Relaxed structures from a DFT study of these cases:
- a C dangling bond (backed by three Si, a C adatom over a second-layer C) near the interface of SiO2 on the polar faces of 4H-SiC
- a C dangling bond (backed by three Si, a C adatom over a second-layer C) with N in place of the C near the interface of SiO2 on the polar faces of 4H-SiC

They can include metastable forms and reference structures, such as a clean host or a free molecule. Learned potentials proposed many of the starting structures, and made any amorphous part.

A periodic cell (C90H7NO63Si120, charge +1, net moment 1 μB), relaxed in r2SCAN:
281
Lattice="11.0972 0 0 -0.4268 11.089 0 -0.8096 0.6209 25.9901" pbc="T T T"
C 4.061 4.637 0.506
C 4.931 1.637 0.645
C 3.17 7.627 0.625
C 7.959 1.043 0.734
C 0.971 5.303 0.725
C 6.157 6.865 0.698
C 8.275 9.029 0.699
C 10.849 0.114 0.759
C 1.885 2.385 0.757
C 10.012 3.053 0.782
C 7.032 3.892 0.776
C 9.183 6.069 0.812
C 0.182 8.291 0.801
C 5.302 9.818 0.781
C 2.316 10.562 0.755
Si 3.625 2.901 1.228
Si 2.753 5.855 1.164
Si 6.594 2.177 1.342
Si 5.737 5.132 1.289
Si 7.853 7.323 1.346
Si 4.876 8.086 1.327
Si 1.895 8.82 1.336
Si 7.032 10.323 1.264
Si 1.458 0.663 1.371
Si 0.604 3.581 1.377
Si 8.737 4.319 1.385
Si -0.226 6.587 1.43
Si 9.982 9.502 1.37
Si 4.032 11.045 1.355
Si 9.632 1.367 1.489
C 2.749 5.845 3.127
C 6.593 2.154 3.235
C 3.618 2.901 3.163
C 5.728 5.113 3.196
C 7.875 7.32 3.234
C 4.878 8.073 3.216
C 1.904 8.806 3.23
C 7.033 10.313 3.191
C 4.034 11.038 3.239
C 1.467 0.671 3.257
C 9.6 1.391 3.328
C 0.617 3.611 3.261
C 8.734 4.358 3.263
C -0.222 6.573 3.289
C 9.999 9.523 3.257
Si 3.183 1.181 3.849
Si 5.308 3.389 3.837
Si 2.338 4.128 3.816
Si 4.448 6.342 3.819
Si 1.495 7.073 3.847
Si 6.591 8.572 3.831
Si 6.17 0.432 3.854
Si 0.209 1.898 3.914
Si 8.297 2.635 3.885
Si 10.444 4.846 3.888
Si 7.437 5.596 3.851
Si 9.581 7.805 3.883
Si 3.606 9.308 3.857
Si 0.619 10.029 3.872
Si 8.725 10.754 3.891
C 5.31 3.384 5.747
C 2.339 4.128 5.738
C 4.454 6.343 5.732
C 6.591 8.565 5.739
C 6.169 0.422 5.755
C 3.184 1.177 5.758
C 0.199 1.901 5.795
C 8.295 2.635 5.774
C 10.44 4.851 5.775
C 7.441 5.597 5.751
C 1.491 7.074 5.752
C 9.584 7.809 5.772
C 3.608 9.305 5.757
C 0.622 10.033 5.772
C 8.724 10.76 5.779
Si 1.482 0.673 6.395
Si 9.579 1.402 6.383
Si 6.583 2.144 6.375
Si 3.609 2.897 6.382
Si 0.636 3.631 6.381
Si 8.726 4.364 6.373
Si 5.729 5.112 6.362
Si 2.762 5.846 6.38
Si -0.22 6.579 6.373
Si 7.867 7.327 6.364
Si 4.884 8.069 6.365
Si 1.908 8.801 6.382
Si 10.011 9.535 6.387
Si 7.014 10.28 6.385
Si 4.035 11.028 6.381
C 1.481 0.678 8.293
C 9.578 1.403 8.27
C 6.578 2.138 8.273
C 3.608 2.893 8.292
C 0.637 3.632 8.273
C 8.729 4.361 8.263
C 5.73 5.113 8.258
C 2.76 5.845 8.287
C -0.219 6.582 8.263
C 7.866 7.331 8.253
C 4.885 8.067 8.267
C 1.908 8.801 8.278
C 10.012 9.541 8.276
C 7.012 10.282 8.282
C 4.032 11.024 8.284
Si 9.159 6.105 8.85
Si 7.871 0.917 8.899
Si 4.872 1.654 8.927
Si 1.906 2.409 8.929
Si 10.031 3.122 8.866
Si 7 3.869 8.854
Si 4.036 4.614 8.924
Si 1.056 5.35 8.914
Si 6.161 6.837 8.889
Si 3.187 7.57 8.915
Si 0.199 8.308 8.892
Si 8.299 9.053 8.891
Si 5.306 9.787 8.915
Si 2.33 10.527 8.911
Si -0.659 11.269 8.892
C 6.995 3.857 10.732
C 9.156 6.1 10.728
C 7.873 0.921 10.818
C 10.038 3.112 10.758
C 4.046 4.616 10.846
C 1.056 5.348 10.829
C 6.164 6.838 10.791
C 3.19 7.573 10.828
C 0.194 8.305 10.782
C 8.3 9.057 10.787
C 5.304 9.787 10.826
C 2.322 10.53 10.805
C -0.656 11.271 10.79
C 4.858 1.649 10.863
C 1.902 2.423 10.851
Si 8.725 4.352 11.203
Si 1.477 0.683 11.417
Si 9.599 1.402 11.397
Si 6.574 2.148 11.399
Si 5.774 5.111 11.414
Si -0.242 6.579 11.387
Si 7.876 7.323 11.376
Si 1.895 8.805 11.422
Si 10.017 9.543 11.39
Si 7.014 10.274 11.434
Si 3.598 2.912 11.516
Si 0.605 3.639 11.48
Si 2.768 5.852 11.469
Si 4.895 8.065 11.47
Si 4.012 10.993 11.481
C 8.712 4.257 13.015
C 1.473 0.693 13.275
C 5.842 5.105 13.312
C -0.268 6.566 13.27
C 7.904 7.313 13.256
C 1.874 8.806 13.299
C 10.025 9.558 13.259
C 7.013 10.276 13.326
C 9.604 1.389 13.414
C 6.563 2.127 13.36
C 2.786 5.866 13.379
C 4.914 8.06 13.417
C 4.001 10.972 13.406
C 3.592 2.932 13.488
C 0.548 3.655 13.466
Si 8.29 2.626 13.604
Si 7.647 5.554 13.827
Si 9.605 7.83 13.847
Si 10.234 4.899 13.882
Si 1.429 7.089 13.907
Si 0.619 10.055 13.899
Si 8.727 10.729 13.932
Si 6.137 0.382 13.975
Si 3.162 1.152 13.983
Si 0.234 1.886 14.018
Si 5.356 3.433 13.991
Si 4.55 6.312 13.954
Si 6.653 8.534 13.968
Si 3.545 9.214 14.049
Si 2.254 4.209 14.08
N 8.878 5.07 15.085
H 1.242 7.149 15.353
O 9.549 7.962 15.473
O 0.664 10.218 15.542
O 6.048 0.442 15.583
O 2.95 1.03 15.61
O 5.578 3.641 15.61
O 4.797 6.164 15.577
O 6.996 8.554 15.594
O 8.73 10.515 15.561
O 0.422 1.659 15.667
O 1.983 4.488 15.686
O 3.316 8.936 15.66
Si 8.49 9.005 16.147
Si 1.527 0.544 16.248
Si 5.202 4.918 16.553
Si 2.405 5.13 17.13
O 2.45 6.745 17.105
Si 3.079 8.245 17.133
Si 6.23 0.749 17.155
H 10.427 1.795 17.153
O 7.467 1.775 17.292
O 3.885 4.543 17.404
O 6.277 5.305 17.68
O 8.761 8.962 17.707
O 4.898 1.463 17.75
O 4.547 8.181 17.787
O 1.224 11.507 17.842
O 6.086 10.399 17.855
O 10.015 1.52 17.981
O 2.087 9.11 18.073
Si 8.603 2.162 18.386
O 1.511 4.577 18.354
O 8.723 3.781 18.491
Si 5.585 9.066 18.643
O 8.964 6.49 18.69
Si 8.398 7.987 18.948
O 6.784 8.063 19.042
Si 1.478 10.326 18.96
Si 4.572 2.218 19.158
O 3.01 2.604 19.291
Si 5.904 5.043 19.281
O 5.511 3.484 19.414
Si 8.724 5.078 19.464
Si 1.895 3.696 19.68
O 0.061 10.02 19.655
O 8.135 1.465 19.772
H 4.847 5.928 19.761
O 4.857 9.556 19.981
O 7.259 5.234 20.142
O 0.546 2.978 20.215
O 2.511 10.671 20.177
O 4.983 1.159 20.296
O 9.046 8.595 20.281
O 9.833 4.867 20.612
Si 4.064 10.764 20.681
Si 10.086 9.703 20.825
O 2.441 4.654 20.896
Si 8.656 1.178 21.273
Si -0.51 3.602 21.293
O 9.244 10.999 21.301
O 9.512 2.487 21.719
O 1.052 6.709 21.756
O -0.235 9.039 22.082
O 7.345 0.939 22.212
Si 1.647 5.258 22.185
O 4.522 10.664 22.231
O 0.405 4.228 22.5
Si 0.192 7.648 22.759
Si 5.622 11.527 23.073
O 9.964 6.803 23.202
O 2.525 5.523 23.52
O 5.217 1.573 23.833
O 8.829 4.467 24.1
O 1.138 7.925 24.051
O 4.105 3.706 24.223
O 9.763 2.037 24.314
O 5.082 5.992 24.313
O 3.936 8.184 24.268
O 6.678 8.249 24.278
O 2.391 10.121 24.334
O 8.71 10.377 24.331
O 6.162 10.659 24.312
O -0.001 11.24 24.33
O 2.617 1.59 24.367
Si 9.589 5.883 24.469
Si 3.678 5.182 24.608
Si 4.071 2.209 24.748
Si 5.321 7.516 24.817
Si 2.441 8.565 24.763
Si 7.317 9.673 24.834
Si 1.498 11.323 24.899
Si 9.631 11.63 24.881
Si 8.796 3.127 25.041
O 7.444 2.144 25.326
O -0.094 5.667 25.286
O 8.551 6.771 25.355
H 0.994 3.018 25.651
H 6.254 4.501 25.671
H -0.647 8.864 25.695
H 4.46 10.449 25.678

A periodic cell (C90H7NO63Si120, charge +1, net moment 1 μB), relaxed in r2SCAN:
281
Lattice="11.0972 0 0 -0.4268 11.089 0 -0.8096 0.6209 25.9901" pbc="T T T"
C 4.059 4.635 0.503
C 4.93 1.634 0.644
C 3.169 7.625 0.625
C 7.958 1.041 0.733
C 0.97 5.301 0.724
C 6.156 6.863 0.698
C 8.274 9.027 0.699
C 10.848 0.111 0.759
C 1.884 2.382 0.756
C 10.011 3.05 0.782
C 7.031 3.889 0.775
C 9.181 6.066 0.811
C 0.181 8.288 0.8
C 5.301 9.815 0.78
C 2.315 10.559 0.754
Si 3.624 2.898 1.227
Si 2.752 5.853 1.163
Si 6.593 2.174 1.342
Si 5.736 5.13 1.288
Si 7.851 7.321 1.345
Si 4.875 8.084 1.326
Si 1.894 8.818 1.336
Si 7.031 10.321 1.263
Si 1.457 0.66 1.372
Si 0.603 3.578 1.376
Si 8.736 4.317 1.384
Si -0.227 6.585 1.429
Si 9.981 9.499 1.37
Si 4.031 11.042 1.355
Si 9.631 1.364 1.488
C 2.748 5.842 3.125
C 6.592 2.15 3.234
C 3.617 2.898 3.161
C 5.726 5.111 3.194
C 7.873 7.318 3.233
C 4.876 8.071 3.215
C 1.903 8.804 3.23
C 7.032 10.311 3.19
C 4.032 11.035 3.239
C 1.466 0.668 3.257
C 9.599 1.387 3.328
C 0.616 3.608 3.26
C 8.733 4.355 3.262
C -0.224 6.571 3.287
C 9.998 9.52 3.257
Si 3.182 1.178 3.849
Si 5.307 3.386 3.836
Si 2.338 4.125 3.814
Si 7.436 5.593 3.848
Si 4.446 6.34 3.817
Si 1.495 7.071 3.845
Si 6.589 8.57 3.83
Si 6.169 0.428 3.854
Si 0.208 1.895 3.914
Si 8.296 2.632 3.884
Si 10.443 4.843 3.886
Si 9.58 7.803 3.882
Si 3.604 9.306 3.858
Si 0.617 10.026 3.873
Si 8.724 10.75 3.891
C 5.31 3.38 5.744
C 2.34 4.125 5.735
C 7.44 5.595 5.748
C 4.452 6.342 5.729
C 1.491 7.073 5.748
C 6.588 8.564 5.737
C 6.168 0.417 5.754
C 3.181 1.172 5.759
C 0.198 1.897 5.795
C 8.294 2.631 5.772
C 10.44 4.849 5.772
C 9.582 7.807 5.771
C 3.605 9.303 5.759
C 0.619 10.029 5.774
C 8.722 10.755 5.779
Si 1.48 0.668 6.398
Si 9.577 1.395 6.381
Si 6.583 2.138 6.372
Si 3.61 2.892 6.38
Si 0.637 3.628 6.377
Si 8.725 4.361 6.368
Si 5.727 5.11 6.356
Si 2.76 5.844 6.377
Si -0.219 6.579 6.367
Si 7.863 7.327 6.358
Si 4.882 8.067 6.365
Si 1.905 8.798 6.384
Si 10.009 9.532 6.394
Si 7.013 10.277 6.39
Si 4.034 11.026 6.384
C 7.861 7.333 8.245
C 1.477 0.671 8.296
C 9.575 1.394 8.264
C 6.578 2.129 8.266
C 3.61 2.887 8.289
C 0.641 3.629 8.266
C 8.728 4.359 8.259
C 5.724 5.112 8.251
C 2.757 5.843 8.284
C -0.216 6.583 8.254
C 4.883 8.066 8.269
C 1.905 8.798 8.283
C 10.009 9.537 8.287
C 7.012 10.281 8.29
C 4.032 11.022 8.29
Si 10.036 3.108 8.849
Si 6.989 3.859 8.836
Si 9.16 6.117 8.827
Si 7.871 0.917 8.912
Si 4.878 1.652 8.936
Si 1.909 2.401 8.923
Si 4.029 4.609 8.915
Si 1.052 5.349 8.909
Si 6.16 6.835 8.886
Si 3.186 7.568 8.916
Si 0.197 8.304 8.901
Si 8.294 9.049 8.902
Si 5.305 9.786 8.921
Si 2.329 10.524 8.916
Si -0.665 11.267 8.906
C 10.044 3.1 10.73
C 6.984 3.851 10.704
C 9.158 6.119 10.693
C 7.875 0.923 10.833
C 1.906 2.409 10.839
C 4.032 4.61 10.833
C 1.049 5.345 10.829
C 6.162 6.833 10.792
C 3.189 7.57 10.83
C 0.191 8.299 10.801
C 8.293 9.048 10.806
C 5.306 9.786 10.832
C 2.324 10.526 10.811
C -0.669 11.275 10.808
C 4.874 1.652 10.876
Si 8.727 4.358 11.085
Si 1.472 0.674 11.419
Si 9.586 1.418 11.445
Si 6.596 2.158 11.444
Si 5.759 5.098 11.383
Si -0.254 6.569 11.395
Si 7.875 7.309 11.383
Si 1.895 8.802 11.429
Si 10.011 9.544 11.406
Si 7.013 10.279 11.448
Si 3.599 2.903 11.51
Si 0.609 3.622 11.45
Si 2.763 5.849 11.464
Si 4.895 8.065 11.471
Si 4.017 10.997 11.487
C 8.734 4.333 12.855
C 1.474 0.679 13.278
C 5.807 5.08 13.278
C -0.288 6.537 13.318
C 7.898 7.274 13.3
C 1.873 8.798 13.306
C 10.013 9.559 13.279
C 7.017 10.279 13.34
C 6.612 2.174 13.396
C 0.564 3.623 13.426
C 2.781 5.861 13.375
C 4.914 8.058 13.418
C 4.014 10.98 13.411
C 9.585 1.449 13.451
C 3.581 2.923 13.482
Si 7.591 5.474 13.73
Si 8.337 2.818 13.82
Si 10.243 4.804 13.79
Si 4.545 6.309 13.945
Si 1.429 7.08 13.922
Si 9.594 7.825 13.872
Si 0.616 10.047 13.907
Si 6.159 0.414 13.986
Si 3.161 1.144 13.983
Si 0.233 1.867 14.017
Si 5.341 3.413 13.987
Si 6.648 8.534 13.987
Si 8.722 10.766 13.952
Si 2.252 4.201 14.07
Si 3.55 9.218 14.053
N 8.718 4.397 14.971
H 1.25 7.151 15.366
O 9.527 7.944 15.498
O 6.05 0.432 15.595
O 2.958 1.022 15.611
O 5.552 3.641 15.605
O 4.8 6.163 15.565
O 6.985 8.564 15.613
O 0.664 10.217 15.55
O 8.731 10.518 15.58
O 0.438 1.666 15.67
O 1.97 4.488 15.676
O 3.32 8.937 15.664
Si 8.481 9.011 16.163
Si 1.533 0.544 16.251
Si 5.19 4.918 16.547
H 10.431 1.795 17.147
Si 2.393 5.129 17.122
O 2.448 6.745 17.104
Si 3.079 8.245 17.136
Si 6.229 0.746 17.163
O 7.465 1.777 17.295
O 3.874 4.548 17.4
O 6.271 5.299 17.672
O 8.755 8.969 17.723
O 4.895 1.461 17.754
O 4.547 8.178 17.791
O 1.226 11.506 17.846
O 6.086 10.4 17.871
O 10.016 1.523 17.976
O 2.088 9.107 18.077
O 1.499 4.574 18.344
Si 8.605 2.165 18.383
O 8.726 3.786 18.479
O 8.96 6.491 18.69
Si 5.581 9.064 18.651
Si 8.393 7.987 18.959
Si 1.476 10.324 18.963
O 6.78 8.061 19.054
Si 4.565 2.216 19.159
O 3.003 2.605 19.286
Si 5.899 5.042 19.275
O 5.502 3.485 19.413
Si 8.721 5.077 19.462
Si 1.888 3.697 19.674
O 0.057 10.014 19.654
O 8.139 1.474 19.773
H 4.844 5.931 19.753
O 4.846 9.552 19.986
O 7.254 5.229 20.136
O 0.54 2.978 20.212
O 2.503 10.669 20.184
O 4.974 1.159 20.299
O 9.045 8.588 20.293
O 9.827 4.864 20.612
Si 4.058 10.764 20.686
Si 10.085 9.701 20.828
O 2.435 4.658 20.887
Si 8.656 1.179 21.274
Si -0.512 3.601 21.294
O 9.242 10.999 21.298
O 9.513 2.486 21.724
O 1.05 6.712 21.754
O -0.234 9.042 22.086
O 7.343 0.938 22.21
Si 1.647 5.26 22.18
O 4.52 10.664 22.234
O 0.405 4.229 22.497
Si 0.191 7.647 22.76
Si 5.622 11.527 23.073
O 9.963 6.802 23.201
O 2.527 5.523 23.513
O 5.218 1.574 23.834
O 8.829 4.465 24.099
O 1.137 7.921 24.052
O 4.102 3.704 24.221
O 9.763 2.034 24.314
O 5.081 5.99 24.312
O 3.935 8.182 24.268
O 6.677 8.248 24.277
O 2.389 10.118 24.333
O 8.709 10.375 24.33
O 6.162 10.658 24.312
O -0.002 11.238 24.33
O 2.617 1.587 24.366
Si 9.588 5.881 24.468
Si 3.677 5.18 24.605
Si 4.071 2.208 24.748
Si 5.321 7.514 24.817
Si 2.44 8.563 24.763
Si 7.317 9.671 24.833
Si 1.498 11.32 24.899
Si 9.631 11.627 24.882
Si 8.796 3.124 25.041
O 7.444 2.142 25.325
O -0.096 5.665 25.284
O 8.549 6.769 25.354
H 0.992 3.014 25.65
H 6.253 4.498 25.67
H -0.648 8.861 25.695
H 4.459 10.447 25.677

A periodic cell (C90H7NO63Si120, charge +1, net moment 1 μB), relaxed in r2SCAN:
281
Lattice="11.0972 0 0 -0.4268 11.089 0 -0.8096 0.6209 25.9901" pbc="T T T"
C 4.059 4.633 0.502
C 4.931 1.633 0.645
C 3.17 7.622 0.624
C 7.96 1.038 0.734
C 0.971 5.299 0.725
C 6.157 6.859 0.697
C 8.274 9.025 0.696
C 10.849 0.109 0.758
C 1.885 2.38 0.756
C 10.013 3.048 0.782
C 7.033 3.887 0.775
C 9.183 6.064 0.812
C 0.182 8.286 0.8
C 5.304 9.812 0.78
C 2.317 10.557 0.754
Si 3.625 2.897 1.227
Si 2.753 5.85 1.165
Si 6.595 2.172 1.342
Si 5.737 5.127 1.287
Si 7.853 7.318 1.345
Si 4.877 8.081 1.327
Si 1.895 8.815 1.335
Si 7.033 10.318 1.265
Si 1.458 0.658 1.37
Si 0.604 3.576 1.377
Si 8.737 4.314 1.386
Si -0.226 6.582 1.431
Si 9.981 9.496 1.369
Si 4.034 11.04 1.354
Si 9.633 1.362 1.489
C 2.75 5.839 3.128
C 6.596 2.148 3.235
C 3.62 2.896 3.161
C 5.73 5.107 3.194
C 7.876 7.314 3.234
C 4.879 8.067 3.217
C 1.905 8.8 3.228
C 7.034 10.307 3.193
C 4.036 11.032 3.238
C 1.468 0.665 3.255
C 9.601 1.385 3.329
C 0.618 3.606 3.262
C 8.736 4.352 3.265
C -0.222 6.567 3.289
C 9.999 9.517 3.256
Si 3.185 1.174 3.845
Si 5.311 3.383 3.837
Si 2.339 4.121 3.817
Si 4.45 6.335 3.82
Si 1.495 7.067 3.847
Si 6.594 8.565 3.833
Si 6.172 0.427 3.856
Si 0.21 1.892 3.914
Si 8.299 2.629 3.888
Si 10.444 4.84 3.89
Si 7.439 5.59 3.852
Si 9.581 7.799 3.883
Si 3.607 9.302 3.856
Si 0.619 10.022 3.869
Si 8.727 10.749 3.894
C 5.315 3.377 5.745
C 2.339 4.119 5.738
C 4.457 6.335 5.734
C 6.595 8.558 5.742
C 6.172 0.419 5.757
C 3.186 1.168 5.752
C 0.201 1.893 5.796
C 8.299 2.63 5.779
C 10.441 4.844 5.779
C 7.444 5.59 5.755
C 1.488 7.067 5.751
C 9.585 7.802 5.772
C 3.609 9.299 5.756
C 0.623 10.024 5.767
C 8.727 10.755 5.783
Si 1.485 0.662 6.389
Si 9.582 1.397 6.39
Si 6.588 2.141 6.383
Si 3.614 2.886 6.374
Si 0.635 3.622 6.386
Si 8.728 4.357 6.381
Si 5.735 5.102 6.367
Si 2.761 5.839 6.374
Si -0.223 6.572 6.377
Si 7.871 7.319 6.369
Si 4.886 8.062 6.362
Si 1.907 8.793 6.38
Si 10.014 9.527 6.388
Si 7.017 10.275 6.386
Si 4.038 11.023 6.38
C 1.485 0.663 8.281
C 9.583 1.398 8.279
C 6.588 2.139 8.285
C 3.616 2.879 8.277
C 0.635 3.62 8.281
C 8.732 4.355 8.275
C 5.736 5.1 8.269
C 2.758 5.838 8.275
C -0.226 6.572 8.271
C 7.872 7.321 8.262
C 4.886 8.062 8.261
C 1.906 8.791 8.277
C 10.016 9.53 8.276
C 7.015 10.279 8.281
C 4.038 11.021 8.284
Si 7.875 0.913 8.91
Si 4.886 1.651 8.934
Si 1.917 2.389 8.907
Si 10.024 3.119 8.889
Si 7.018 3.863 8.886
Si 4.027 4.602 8.903
Si 1.055 5.345 8.906
Si 9.157 6.088 8.876
Si 6.16 6.834 8.884
Si 3.188 7.563 8.906
Si 0.198 8.294 8.898
Si 8.301 9.05 8.889
Si 5.309 9.782 8.911
Si 2.336 10.517 8.905
Si -0.654 11.258 8.892
C 7.881 0.919 10.822
C 1.926 2.389 10.811
C 10.034 3.109 10.799
C 7.023 3.861 10.787
C 4.022 4.602 10.805
C 1.052 5.339 10.819
C 9.15 6.081 10.773
C 6.155 6.839 10.778
C 3.189 7.566 10.817
C 0.193 8.282 10.798
C 8.3 9.058 10.777
C 5.308 9.786 10.819
C 2.333 10.515 10.798
C -0.65 11.257 10.782
C 4.888 1.65 10.876
Si 8.743 4.344 11.327
Si 1.484 0.661 11.399
Si 9.602 1.381 11.419
Si 0.648 3.604 11.422
Si 5.736 5.109 11.37
Si 2.761 5.846 11.445
Si -0.248 6.556 11.409
Si 7.863 7.332 11.37
Si 1.899 8.795 11.418
Si 10.016 9.531 11.388
Si 7.015 10.279 11.429
Si 6.609 2.15 11.455
Si 3.609 2.899 11.495
Si 4.891 8.068 11.458
Si 4.022 10.994 11.478
C 8.628 4.437 13.22
C 5.702 5.116 13.218
C 7.859 7.377 13.235
C 1.487 0.665 13.256
C 0.642 3.586 13.34
C -0.286 6.522 13.344
C 1.872 8.798 13.294
C 10.021 9.53 13.26
C 7.006 10.304 13.319
C 9.621 1.375 13.362
C 6.624 2.168 13.414
C 2.753 5.871 13.354
C 4.895 8.075 13.403
C 4.013 10.982 13.401
C 3.605 2.919 13.472
Si 8.383 2.651 13.839
Si 10.411 4.76 13.806
Si 7.372 5.683 13.807
Si 4.49 6.331 13.921
Si 1.427 7.091 13.922
Si 9.564 7.811 13.862
Si 0.616 10.04 13.89
Si 8.731 10.729 13.913
Si 6.149 0.415 13.982
Si 3.165 1.145 13.97
Si 0.247 1.851 13.974
Si 5.357 3.442 13.972
Si 2.284 4.196 14.04
Si 6.623 8.583 13.964
Si 3.542 9.226 14.044
N 9.178 3.934 14.742
H 1.264 7.17 15.367
O 4.745 6.181 15.541
O 9.489 7.932 15.486
O 0.656 10.218 15.532
O 8.733 10.515 15.546
O 6.041 0.42 15.59
O 2.949 1.027 15.597
O 0.428 1.668 15.63
O 5.584 3.676 15.584
O 1.949 4.495 15.64
O 6.955 8.597 15.591
O 3.312 8.944 15.655
Si 8.456 9.016 16.144
Si 1.521 0.548 16.229
Si 5.194 4.952 16.518
H 10.419 1.831 17.119
Si 2.392 5.128 17.093
O 2.442 6.745 17.097
Si 3.071 8.248 17.126
Si 6.22 0.746 17.156
O 7.456 1.778 17.282
O 3.872 4.541 17.354
O 4.884 1.464 17.737
O 6.249 5.345 17.662
O 8.732 8.979 17.704
O 4.537 8.185 17.785
O 1.21 11.512 17.825
O 10.011 1.546 17.946
O 6.079 10.405 17.871
O 2.078 9.114 18.064
O 1.499 4.571 18.316
Si 8.597 2.175 18.368
O 8.706 3.797 18.465
Si 5.57 9.069 18.648
O 8.95 6.501 18.678
Si 8.383 7.997 18.945
Si 1.469 10.335 18.947
Si 4.56 2.226 19.14
O 6.77 8.068 19.052
O 2.998 2.612 19.274
Si 5.882 5.059 19.259
O 5.499 3.496 19.379
Si 8.706 5.087 19.45
O 0.054 10.025 19.647
Si 1.881 3.705 19.654
O 8.145 1.478 19.759
H 4.821 5.932 19.751
O 4.835 9.56 19.982
O 7.238 5.243 20.122
O 0.53 2.991 20.192
O 2.499 10.689 20.163
O 4.975 1.172 20.282
O 9.041 8.598 20.274
O 9.811 4.869 20.599
Si 4.052 10.78 20.673
Si 10.081 9.706 20.819
O 2.426 4.667 20.867
Si 8.655 1.185 21.263
Si -0.52 3.61 21.279
O 9.239 11.003 21.293
O 9.511 2.491 21.716
O 1.049 6.718 21.748
O -0.241 9.042 22.077
O 7.34 0.944 22.198
Si 1.645 5.264 22.168
O 4.51 10.683 22.222
O 0.4 4.235 22.481
Si 0.189 7.651 22.755
Si 5.621 11.531 23.065
O 9.964 6.802 23.201
O 2.528 5.52 23.501
O 5.224 1.576 23.837
O 1.137 7.925 24.047
O 8.833 4.463 24.1
O 4.098 3.702 24.22
O 9.766 2.033 24.312
O 5.08 5.987 24.31
O 3.936 8.179 24.266
O 6.678 8.244 24.277
O 2.393 10.117 24.334
O 8.709 10.374 24.329
O 6.162 10.652 24.296
O 0 11.235 24.33
O 2.619 1.584 24.366
Si 9.592 5.88 24.469
Si 3.674 5.179 24.6
Si 4.072 2.207 24.748
Si 5.321 7.51 24.816
Si 2.441 8.561 24.761
Si 7.315 9.67 24.829
Si 1.499 11.318 24.899
Si 9.632 11.626 24.88
Si 8.799 3.122 25.041
O 7.449 2.137 25.326
O -0.092 5.664 25.285
O 8.551 6.766 25.355
H 0.994 3.014 25.651
H 6.255 4.496 25.67
H -0.648 8.857 25.695
H 4.465 10.443 25.677
